Relaxed structures: Pm-3m FeNi3(110) on Pm-3m ScAl3(110)

4 cells of FeNi3(110) on 3 of ScAl3(110), with [001] along [1-11]; the film is strained by +0.8% and +0.8% in the plane and −0.9% along its normal. The learned potential PET-MAD placed the film on the substrate, for up to three pairs of terminations. DFT then relaxed up to 6 Å on each side of the interface, with the rest of the substrate held and the rest of the film rigid, and the same atoms of each slab alone.

The interface (36 Al, 20 Fe, 60 Ni and 12 Sc atoms), relaxed in r2SCAN+rVV10:
128
Lattice="4.0794 5.7692 0 -8.1589 5.7692 0 0 0 35.84" pbc="T T F"
Sc -0.003 0.005 6.602
Al -4.079 2.89 6.635
Al 0 2.89 6.635
Sc -4.082 5.774 6.602
Sc -0.003 5.774 6.602
Al -4.079 8.659 6.635
Al -2.04 1.46 8.01
Al -2.039 4.316 8.008
Al 2.04 4.316 8.008
Al -6.119 7.229 8.01
Al -2.04 7.229 8.01
Al -2.039 10.085 8.008
Al -0.001 0.001 9.497
Al -4.08 5.77 9.497
Al -0.001 5.77 9.497
Sc -4.08 2.886 9.567
Sc -0.001 2.886 9.567
Sc -4.08 8.655 9.567
Al -6.118 4.336 10.946
Al -2.039 4.336 10.946
Al 2.041 4.336 10.946
Al -6.119 7.205 10.949
Al -2.039 7.205 10.949
Al 2.04 7.205 10.949
Al -4.073 2.907 12.396
Al 0 2.891 12.447
Sc -0.016 5.803 12.383
Al -4.074 8.658 12.375
Sc -4.066 11.527 12.411
Sc -4.072 5.782 12.509
Al 1.984 4.387 13.823
Al -1.959 1.42 13.889
Al -6.121 4.343 13.933
Al -1.98 4.332 13.898
Al -6.179 7.203 13.858
Al -2.038 7.27 13.902
Al -0.054 5.755 15.143
Sc -4.255 8.628 15.129
Sc -3.95 2.942 15.186
Al -8.04 5.791 15.321
Sc 0.078 2.917 15.532
Al -4.004 5.811 15.66
Al 2.097 5.116 16.682
Al -2.105 4.312 16.848
Al -6.098 7.084 16.78
Al -1.991 8.031 16.767
Al 0.242 6.889 17.315
Al -3.764 9.844 17.349
Ni 0.155 0.531 17.93
Fe -1.685 2.033 18.049
Ni -3.93 3.31 18.082
Ni 2.207 3.254 18.134
Fe 0.068 4.553 18.111
Fe -5.652 4.877 18.051
Fe -3.984 7.43 18.104
Ni -1.881 6.174 18.289
Ni 2.123 5.546 19.243
Ni -1.964 8.432 19.328
Ni 0.181 2.585 19.412
Ni -1.911 4.021 19.427
Ni -5.991 6.894 19.388
Ni -3.893 5.47 19.467
Ni 0.114 6.959 19.563
Ni -3.979 9.851 19.556
Fe 0.105 0.45 20.583
Ni -1.897 1.882 20.619
Fe -3.971 3.326 20.627
Fe 2.168 3.346 20.613
Ni -5.98 4.774 20.624
Ni 0.134 4.773 20.625
Ni -3.954 7.653 20.623
Fe -1.903 6.239 20.678
Ni 2.174 5.493 21.842
Ni 0.128 2.613 21.867
Ni -1.913 4.051 21.876
Ni -3.954 5.498 21.894
Ni -6 6.941 21.86
Ni 0.147 6.939 21.932
Ni -1.915 8.386 21.868
Ni -3.94 9.824 21.927
Ni 0.129 0.454 23.09
Fe -1.9 1.892 23.09
Ni -3.95 3.337 23.105
Ni 2.166 3.335 23.098
Fe -5.986 4.782 23.093
Fe 0.132 4.77 23.09
Ni -1.912 6.22 23.117
Fe -3.956 7.66 23.093
Ni 0.129 2.615 24.338
Ni -1.911 4.057 24.338
Ni -3.95 5.499 24.338
Ni 2.169 5.499 24.338
Ni -5.99 6.942 24.338
Ni 0.129 6.942 24.338
Ni -1.911 8.384 24.338
Ni -3.95 9.826 24.338
Fe 0.129 0.451 25.566
Ni -1.911 1.894 25.566
Fe -3.95 3.336 25.566
Fe 2.169 3.336 25.566
Ni -5.99 4.778 25.566
Ni 0.129 4.778 25.566
Fe -1.911 6.221 25.566
Ni -3.95 7.663 25.566
Ni 0.129 2.615 26.794
Ni -1.911 4.057 26.794
Ni -3.95 5.499 26.794
Ni 2.169 5.499 26.794
Ni -5.99 6.942 26.794
Ni 0.129 6.942 26.794
Ni -1.911 8.384 26.794
Ni -3.95 9.826 26.794
Ni 0.129 0.451 28.022
Fe -1.911 1.894 28.022
Ni -3.95 3.336 28.022
Ni 2.169 3.336 28.022
Fe -5.99 4.778 28.022
Fe 0.129 4.778 28.022
Ni -1.911 6.221 28.022
Fe -3.95 7.663 28.022
Ni 0.129 2.615 29.25
Ni -1.911 4.057 29.25
Ni -3.95 5.499 29.25
Ni 2.169 5.499 29.25
Ni -5.99 6.942 29.25
Ni 0.129 6.942 29.25
Ni -1.911 8.384 29.25
Ni -3.95 9.826 29.25

The strained slab of Pm-3m FeNi3(110) alone (20 Fe and 60 Ni atoms), relaxed in r2SCAN+rVV10:
80
Lattice="4.0794 5.7692 0 -8.1589 5.7692 0 0 0 25.6" pbc="T T F"
Ni 0.153 0.47 7.385
Fe -1.887 1.912 7.373
Ni -3.927 3.355 7.385
Ni 2.192 3.355 7.385
Fe -5.966 4.797 7.373
Fe 0.153 4.797 7.373
Ni -1.887 6.239 7.385
Fe -3.926 7.681 7.373
Ni 0.148 2.637 8.445
Ni -1.883 4.073 8.445
Ni -3.931 5.521 8.445
Ni 2.188 5.521 8.445
Ni -5.962 6.957 8.445
Ni 0.157 6.957 8.445
Ni -1.891 8.406 8.445
Ni -3.922 9.842 8.445
Fe 0.153 0.47 9.721
Ni -1.887 1.912 9.72
Fe -3.927 3.355 9.721
Fe 2.192 3.355 9.721
Ni -5.966 4.797 9.72
Ni 0.153 4.797 9.72
Fe -1.887 6.239 9.721
Ni -3.927 7.682 9.72
Ni 0.152 2.634 10.955
Ni -1.887 4.076 10.955
Ni -3.927 5.518 10.955
Ni 2.192 5.518 10.955
Ni -5.966 6.96 10.955
Ni 0.153 6.96 10.955
Ni -1.887 8.403 10.955
Ni -3.926 9.845 10.955
Ni 0.153 0.47 12.184
Fe -1.887 1.912 12.184
Ni -3.927 3.355 12.184
Ni 2.192 3.355 12.184
Fe -5.966 4.797 12.184
Fe 0.153 4.797 12.184
Ni -1.887 6.239 12.184
Fe -3.927 7.682 12.184
Ni 0.153 2.634 13.414
Ni -1.887 4.076 13.414
Ni -3.927 5.518 13.414
Ni 2.192 5.518 13.414
Ni -5.966 6.96 13.414
Ni 0.153 6.961 13.414
Ni -1.887 8.403 13.414
Ni -3.927 9.845 13.414
Fe 0.153 0.47 14.642
Ni -1.887 1.913 14.642
Fe -3.927 3.355 14.642
Fe 2.192 3.355 14.642
Ni -5.966 4.797 14.642
Ni 0.153 4.797 14.642
Fe -1.887 6.239 14.642
Ni -3.927 7.682 14.642
Ni 0.153 2.634 15.87
Ni -1.887 4.076 15.87
Ni -3.927 5.518 15.87
Ni 2.192 5.518 15.87
Ni -5.966 6.96 15.87
Ni 0.153 6.961 15.87
Ni -1.887 8.403 15.87
Ni -3.927 9.845 15.87
Ni 0.153 0.47 17.098
Fe -1.887 1.913 17.098
Ni -3.927 3.355 17.098
Ni 2.192 3.355 17.098
Fe -5.966 4.797 17.098
Fe 0.153 4.797 17.098
Ni -1.887 6.239 17.098
Fe -3.927 7.682 17.098
Ni 0.153 2.634 18.326
Ni -1.887 4.076 18.326
Ni -3.927 5.518 18.326
Ni 2.192 5.518 18.326
Ni -5.966 6.96 18.326
Ni 0.153 6.961 18.326
Ni -1.887 8.403 18.326
Ni -3.927 9.845 18.326

The interface (36 Al, 20 Fe, 60 Ni and 12 Sc atoms), relaxed in r2SCAN+rVV10:
128
Lattice="4.0794 5.7692 0 -8.1589 5.7692 0 0 0 35.84" pbc="T T F"
Al -6.12 4.391 6.5
Al -2.041 4.391 6.5
Al 2.039 4.391 6.5
Al -6.119 7.144 6.501
Al -2.039 7.144 6.501
Al 2.04 7.144 6.501
Al -4.084 5.769 7.693
Al -0.005 5.769 7.693
Al 4.075 5.769 7.693
Sc -0.002 2.884 7.923
Sc -4.081 8.653 7.923
Sc -0.002 8.653 7.923
Al -6.119 4.341 9.313
Al -2.04 4.341 9.313
Al 2.04 4.341 9.313
Al -6.12 7.198 9.313
Al -2.041 7.198 9.313
Al 2.039 7.198 9.313
Sc -0.002 0.001 10.765
Al -0.001 2.884 10.778
Sc -4.081 5.77 10.765
Sc -0.002 5.77 10.765
Al -4.081 8.653 10.778
Al -0.001 8.653 10.778
Al -6.102 4.365 12.226
Al 2.015 4.361 12.248
Al -2.023 7.199 12.229
Al -6.131 7.265 12.182
Al -2.027 4.295 12.251
Al 2.067 7.18 12.281
Al -4.019 5.795 13.623
Sc 0.003 8.602 13.614
Sc -4.044 8.696 13.607
Al 0.003 0.061 13.698
Sc -0.013 2.913 13.803
Al -0.025 5.731 13.773
Al -6.056 7.155 14.901
Al -5.954 4.407 14.98
Al -2.309 4.267 15.119
Al 2.107 4.692 15.168
Al -1.83 7.17 15.242
Al -3.622 8.808 16.306
Sc -4.059 6.099 16.538
Al -2.184 1.625 16.715
Sc -7.847 5.794 16.707
Sc -0.322 4.892 16.765
Al -4.393 3.124 16.863
Al 1.931 2.821 17.09
Ni -2.321 3.72 18.098
Fe 1.952 5.216 18.188
Ni -0.075 6.784 18.245
Fe -0.244 2.303 18.287
Fe -2.25 8.002 18.27
Ni -6.248 6.612 18.414
Ni -4.313 9.469 18.379
Fe -4.366 5.051 18.656
Ni -0.173 4.472 19.443
Ni -2.196 5.887 19.405
Ni -0.178 0.125 19.527
Ni -2.204 1.58 19.498
Ni -4.231 7.307 19.536
Ni 1.818 3.019 19.556
Ni -0.23 8.744 19.58
Ni -2.314 10.168 19.555
Fe -2.216 3.74 20.667
Ni 1.845 5.179 20.724
Fe -0.197 6.581 20.729
Ni -0.192 2.294 20.759
Fe -6.304 6.603 20.774
Ni -2.237 8.022 20.763
Fe -4.3 9.479 20.795
Ni -4.269 5.162 20.902
Ni 1.836 3.002 22.01
Ni -0.191 4.441 21.983
Ni -2.219 5.879 21.988
Ni 3.882 5.89 22
Ni -4.265 7.332 22.023
Ni 1.847 7.334 21.976
Ni -0.19 8.751 22.009
Ni -2.238 10.192 22.018
Fe -0.198 2.276 23.224
Ni -2.228 3.718 23.204
Fe 1.847 5.167 23.207
Ni -6.313 6.601 23.233
Ni -0.188 6.597 23.222
Fe -2.228 8.038 23.228
Ni -4.274 9.49 23.241
Fe -4.267 5.157 23.267
Ni 1.848 2.996 24.464
Ni -0.192 4.438 24.464
Ni -2.232 5.88 24.464
Ni 3.888 5.881 24.464
Ni -4.271 7.323 24.464
Ni 1.848 7.323 24.464
Ni -0.192 8.765 24.464
Ni -2.232 10.207 24.464
Ni -0.192 2.275 25.692
Fe -2.232 3.717 25.692
Ni -4.271 5.159 25.692
Ni 1.848 5.159 25.692
Fe -6.311 6.602 25.692
Fe -0.192 6.602 25.692
Ni -2.232 8.044 25.692
Fe -4.271 9.486 25.692
Ni 1.848 2.996 26.92
Ni -0.192 4.438 26.92
Ni -2.232 5.88 26.92
Ni 3.888 5.881 26.92
Ni -4.271 7.323 26.92
Ni 1.848 7.323 26.92
Ni -0.192 8.765 26.92
Ni -2.232 10.207 26.92
Fe -0.192 2.275 28.148
Ni -2.232 3.717 28.148
Fe -4.271 5.159 28.148
Fe 1.848 5.159 28.148
Ni -6.311 6.602 28.148
Ni -0.192 6.602 28.148
Fe -2.232 8.044 28.148
Ni -4.271 9.486 28.148
Ni 1.848 2.996 29.376
Ni -0.192 4.438 29.376
Ni -2.232 5.88 29.376
Ni 3.888 5.881 29.376
Ni -4.271 7.323 29.376
Ni 1.848 7.323 29.376
Ni -0.192 8.765 29.376
Ni -2.232 10.207 29.376

The interface (36 Al, 20 Fe, 60 Ni and 12 Sc atoms), relaxed in r2SCAN+rVV10:
128
Lattice="4.0794 5.7692 0 -8.1589 5.7692 0 0 0 35.84" pbc="T T F"
Sc -0.003 0.005 6.545
Sc -4.082 5.774 6.545
Sc -0.003 5.774 6.545
Al -4.079 2.89 6.578
Al 0 2.89 6.578
Al -4.079 8.659 6.578
Al -2.04 1.46 7.953
Al -2.039 4.316 7.952
Al 2.04 4.316 7.952
Al -6.119 7.229 7.953
Al -2.04 7.229 7.953
Al -2.039 10.085 7.952
Al -0.001 0.001 9.44
Al -4.08 5.77 9.44
Al -0.001 5.77 9.44
Sc -4.08 2.886 9.51
Sc -0.001 2.886 9.51
Sc -4.08 8.655 9.51
Al -6.118 4.336 10.889
Al -2.039 4.336 10.889
Al 2.041 4.336 10.889
Al -6.119 7.205 10.892
Al -2.039 7.205 10.892
Al 2.04 7.205 10.892
Al 0.004 2.889 12.307
Sc -8.148 5.761 12.4
Sc -4.076 5.778 12.393
Sc -0.004 5.789 12.398
Al -4.032 8.655 12.436
Al -0.042 8.669 12.432
Al -2.076 4.3 13.721
Al -6.07 7.254 13.732
Al -2.037 1.449 13.81
Al 2.052 4.341 13.816
Al -6.103 4.372 14.012
Al -2.043 7.202 14.001
Sc 0.014 2.902 15.054
Al 3.883 5.741 15.416
Al -4.056 5.797 15.431
Al 0.181 5.829 15.409
Sc 0.05 8.607 15.457
Sc -4.109 8.725 15.482
Al -1.844 4.438 16.316
Al -6.327 7.098 16.337
Al 1.617 4.164 16.942
Al -1.529 1.71 16.997
Al -5.773 4.581 17.012
Al -2.246 7.018 16.978
Ni 3.355 5.277 17.942
Ni 0.792 6.337 17.898
Ni -4.857 6.71 18.038
Ni -3.151 4.975 18.088
Ni -0.771 8.277 18.14
Ni -3.208 9.113 18.118
Ni 1.012 2.232 18.238
Ni -0.844 3.696 18.214
Ni -6.971 5.785 19.306
Ni -1.042 5.875 19.347
Fe -0.957 1.465 19.448
Ni -2.889 2.893 19.366
Fe 1.129 4.441 19.435
Ni -5.116 8.762 19.389
Fe -5.051 4.421 19.479
Fe -2.957 7.234 19.467
Ni 1.081 2.205 20.637
Ni -0.921 3.692 20.626
Ni -2.999 5.08 20.606
Ni 3.171 5.122 20.578
Ni 1.066 6.545 20.576
Ni -5.007 6.582 20.592
Ni -0.921 8.008 20.625
Ni -3.003 9.425 20.619
Fe -2.971 2.946 21.828
Fe -7.052 5.83 21.816
Fe -0.949 5.836 21.826
Fe -5.029 8.721 21.834
Ni -0.951 1.504 21.862
Ni -5.022 4.392 21.874
Ni 1.109 4.396 21.86
Ni -2.982 7.275 21.871
Ni 1.095 2.228 23.086
Ni -0.939 3.671 23.083
Ni -2.978 5.111 23.078
Ni 3.143 5.115 23.071
Ni -5.026 6.558 23.074
Ni 1.095 6.555 23.07
Ni -0.941 7.998 23.086
Ni -2.982 9.441 23.084
Fe -0.942 1.508 24.313
Ni -2.981 2.95 24.313
Fe -5.021 4.392 24.313
Fe 1.098 4.392 24.313
Ni -7.061 5.835 24.313
Ni -0.942 5.835 24.313
Fe -2.981 7.277 24.313
Ni -5.021 8.719 24.313
Ni 1.098 2.229 25.541
Ni -0.942 3.671 25.541
Ni -2.982 5.114 25.541
Ni 3.138 5.114 25.541
Ni -5.021 6.556 25.541
Ni 1.098 6.556 25.541
Ni -0.942 7.998 25.541
Ni -2.982 9.441 25.541
Ni -0.942 1.508 26.769
Fe -2.981 2.95 26.769
Ni -5.021 4.392 26.769
Ni 1.098 4.392 26.769
Fe -7.061 5.835 26.769
Fe -0.942 5.835 26.769
Ni -2.981 7.277 26.769
Fe -5.021 8.719 26.769
Ni 1.098 2.229 27.997
Ni -0.942 3.671 27.997
Ni -2.982 5.114 27.997
Ni 3.138 5.114 27.997
Ni -5.021 6.556 27.997
Ni 1.098 6.556 27.997
Ni -0.942 7.998 27.997
Ni -2.982 9.441 27.997
Fe -0.942 1.508 29.225
Ni -2.981 2.95 29.225
Fe -5.021 4.392 29.225
Fe 1.098 4.392 29.225
Ni -7.061 5.835 29.225
Ni -0.942 5.835 29.225
Fe -2.981 7.277 29.225
Ni -5.021 8.719 29.225

The strained slab of Pm-3m FeNi3(110) alone (20 Fe and 60 Ni atoms), relaxed in r2SCAN+rVV10:
80
Lattice="4.0794 5.7692 0 -8.1589 5.7692 0 0 0 25.6" pbc="T T F"
Ni 1.089 2.247 7.361
Ni -0.935 3.677 7.361
Ni -2.991 5.131 7.361
Ni 3.128 5.131 7.361
Ni -5.014 6.562 7.361
Ni 1.105 6.562 7.361
Ni -0.951 8.016 7.361
Ni -2.974 9.446 7.361
Fe -0.943 1.519 8.443
Fe -5.022 4.404 8.443
Fe 1.097 4.404 8.443
Fe -2.982 7.289 8.443
Ni -2.982 2.962 8.486
Ni -7.062 5.846 8.486
Ni -0.943 5.846 8.486
Ni -5.022 8.731 8.486
Ni 1.097 2.241 9.735
Ni -0.942 3.683 9.735
Ni -2.983 5.125 9.735
Ni 3.137 5.125 9.735
Ni -5.022 6.567 9.735
Ni 1.097 6.567 9.735
Ni -0.943 8.01 9.735
Ni -2.982 9.452 9.735
Fe -2.982 2.962 10.945
Fe -7.062 5.846 10.945
Fe -0.943 5.846 10.945
Fe -5.022 8.731 10.945
Ni -0.943 1.519 10.958
Ni -5.022 4.404 10.958
Ni 1.097 4.404 10.958
Ni -2.982 7.289 10.958
Ni 1.099 2.239 12.182
Ni -0.945 3.684 12.182
Ni -2.98 5.124 12.182
Ni 3.139 5.124 12.182
Ni -5.024 6.569 12.182
Ni 1.095 6.569 12.182
Ni -0.94 8.008 12.182
Ni -2.985 9.454 12.182
Fe -0.943 1.519 13.414
Ni -2.982 2.962 13.414
Fe -5.022 4.404 13.414
Fe 1.097 4.404 13.414
Ni -7.062 5.846 13.414
Ni -0.943 5.846 13.414
Fe -2.982 7.289 13.414
Ni -5.022 8.731 13.414
Ni 1.097 2.241 14.642
Ni -0.943 3.683 14.642
Ni -2.982 5.125 14.642
Ni 3.137 5.125 14.642
Ni -5.022 6.567 14.642
Ni 1.097 6.567 14.642
Ni -0.943 8.01 14.642
Ni -2.982 9.452 14.642
Ni -0.943 1.519 15.87
Fe -2.982 2.962 15.87
Ni -5.022 4.404 15.87
Ni 1.097 4.404 15.87
Fe -7.062 5.846 15.87
Fe -0.943 5.846 15.87
Ni -2.982 7.289 15.87
Fe -5.022 8.731 15.87
Ni 1.097 2.241 17.098
Ni -0.943 3.683 17.098
Ni -2.982 5.125 17.098
Ni 3.137 5.125 17.098
Ni -5.022 6.567 17.098
Ni 1.097 6.567 17.098
Ni -0.943 8.01 17.098
Ni -2.982 9.452 17.098
Fe -0.943 1.519 18.326
Ni -2.982 2.962 18.326
Fe -5.022 4.404 18.326
Fe 1.097 4.404 18.326
Ni -7.062 5.846 18.326
Ni -0.943 5.846 18.326
Fe -2.982 7.289 18.326
Ni -5.022 8.731 18.326
